Relaxed crystal structures

Ru8Zn2Si6H (Pm), no spin, relaxed in r2SCAN:
{"group": "Pm", "cell": {"a": 5.88, "b": 5.903, "c": 5.884, "beta": 90.25}, "sites": [["Ru", "2c", 0, 0.2508, 0], ["Ru", "2c", 0.028, 0.2593, 0.5001], ["Ru", "2c", 0.5036, 0.2589, 0.9861], ["Ru", "2c", 0.5316, 0.2552, 0.4859], ["Zn", "1a", 0.2672, 0, 0.2441], ["Zn", "1a", 0.7653, 0, 0.7424], ["Si", "1a", 0.2665, 0, 0.7424], ["Si", "1a", 0.7681, 0, 0.2433], ["Si", "1b", 0.2813, 0.5, 0.2626], ["Si", "1b", 0.2883, 0.5, 0.7183], ["Si", "1b", 0.7651, 0.5, 0.2433], ["Si", "1b", 0.766, 0.5, 0.7419], ["H", "1b", 0.1321, 0.5, 0.9935]]}

PtAuGaSi (Pmn21), relaxed in r2SCAN:
{"group": "Pmn2_1", "cell": {"a": 3.554, "b": 6.055, "c": 6.105}, "sites": [["Au", "2a", 0, 0.7594, 0.185], ["Pt", "2a", 0, 0.2195, 0.3023], ["Si", "2a", 0, 0.9118, 0.5727], ["Ga", "2a", 0, 0.4457, 0.9171]]}

RhPtSiAs (Pmn21), relaxed in r2SCAN:
{"group": "Pmn2_1", "cell": {"a": 3.584, "b": 5.69, "c": 6.026}, "sites": [["Pt", "2a", 0, 0.7725, 0.198], ["Rh", "2a", 0, 0.2434, 0.3104], ["Si", "2a", 0, 0.9389, 0.5934], ["As", "2a", 0, 0.4376, 0.9295]]}
